Relaxed crystal structures

RbCuSe (P63/mmc), relaxed in r2SCAN+rVV10:
{"group": "P6_3/mmc", "cell": {"a": 4.163, "c": 10.199}, "sites": [["Rb", "2a", 0, 0, 0], ["Cu", "2c", "1/3", "2/3", 0.25], ["Se", "2d", "1/3", "2/3", 0.75]]}

RbCuSe (P-6m2), relaxed in r2SCAN+rVV10:
{"group": "P-6m2", "cell": {"a": 4.159, "c": 5.111}, "sites": [["Rb", "1a", 0, 0, 0], ["Cu", "1d", "1/3", "2/3", 0.5], ["Se", "1f", "2/3", "1/3", 0.5]]}

Cu2Se (P43212), relaxed in r2SCAN+rVV10:
{"group": "P4_32_12", "cell": {"a": 4.257, "c": 10.64}, "sites": [["Cu", "8b", 0.0684, 0.3915, 0.0819], ["Se", "4a", -0.0988, -0.0988, 0]]}

Cu2Se (P-1), relaxed in r2SCAN+rVV10:
{"group": "P-1", "cell": {"a": 7.025, "b": 6.863, "c": 7.53, "alpha": 74.09, "beta": 112.45, "gamma": 119.23}, "sites": [["Se", "2i", 0.7643, -0.0295, 0.284], ["Se", "2i", 0.0883, 0.6301, 0.2801], ["Se", "2i", 0.4238, 0.2827, 0.2982], ["Cu", "2i", 0.0538, -0.0229, 0.1826], ["Cu", "2i", 0.4503, 0.6275, 0.3424], ["Cu", "2i", 0.7226, 0.3147, 0.2013], ["Cu", "2i", 0.3101, 0.8881, 0.0542], ["Cu", "2i", 0.1277, 0.3945, 0.0605], ["Cu", "2i", 0.627, 0.6863, 0.0675]]}

Cu2Se (P4212), relaxed in r2SCAN+rVV10:
{"group": "P42_12", "cell": {"a": 4.931, "c": 4.409}, "sites": [["Cu", "4e", 0.1836, 0.1836, 0], ["Se", "2c", 0, 0.5, 0.3358]]}

Cu2Se (P21/c), relaxed in r2SCAN+rVV10:
{"group": "P2_1/c", "cell": {"a": 7.142, "b": 4.282, "c": 6.78, "beta": 108.62}, "sites": [["Se", "4e", 0.2876, 0.4382, 0.2383], ["Cu", "4e", 0.196, 0.9221, 0.0477], ["Cu", "4e", 0.0627, 0.0836, 0.3459]]}

Cu2Se (P21/c), relaxed in r2SCAN+rVV10:
{"group": "P2_1/c", "cell": {"a": 6.76, "b": 4.266, "c": 6.774, "beta": 92.96}, "sites": [["Se", "4e", 0.2893, 0.438, 0.1573], ["Cu", "4e", 0.1973, 0.9227, 0.9923], ["Cu", "4e", 0.0621, 0.0829, 0.3285]]}

Cu2Se (Pca21), relaxed in r2SCAN+rVV10:
{"group": "Pca2_1", "cell": {"a": 6.768, "b": 4.28, "c": 13.483}, "sites": [["Se", "4a", 0.5737, 0.1889, 0.1447], ["Se", "4a", 0.2915, 0.3127, 0.8556], ["Cu", "4a", 0.4134, 0.6724, 0.0979], ["Cu", "4a", 0.4508, 0.8282, 0.9008], ["Cu", "4a", 0.7566, 0.834, 0.0309], ["Cu", "4a", 0.107, 0.6667, 0.9683]]}

RbCu3Se2 (R-3m), relaxed in r2SCAN+rVV10:
{"group": "R-3m", "cell": {"a": 4.085, "c": 27.708}, "sites": [["Cu", "3a", 0, 0, 0], ["Rb", "3b", 0, 0, 0.5], ["Se", "6c", 0, 0, 0.0807], ["Cu", "6c", 0, 0, 0.2721]]}

RbCu3Se2 (C2/m), relaxed in r2SCAN+rVV10:
{"group": "C2/m", "cell": {"a": 15.157, "b": 3.987, "c": 8.541, "beta": 111.23}, "sites": [["Rb", "4i", 0.1377, 0, 0.0448], ["Cu", "4i", 0.0595, 0, 0.4139], ["Cu", "4i", 0.3104, 0, 0.5502], ["Cu", "4i", 0.416, 0, 0.3807], ["Se", "4i", 0.1946, 0, 0.6791], ["Se", "4i", 0.4752, 0, 0.7608]]}

RbCu3Se2 (C2), relaxed in r2SCAN+rVV10:
{"group": "C2", "cell": {"a": 15.145, "b": 4, "c": 8.535, "beta": 111.26}, "sites": [["Rb", "4c", 0.1376, 0, 0.045], ["Cu", "4c", 0.0581, 0.0047, 0.4131], ["Cu", "4c", 0.31, 0.0432, 0.5507], ["Cu", "4c", 0.4157, -0.0092, 0.3812], ["Se", "4c", 0.1944, -0.0107, 0.679], ["Se", "4c", 0.4751, 0.0021, 0.7604]]}
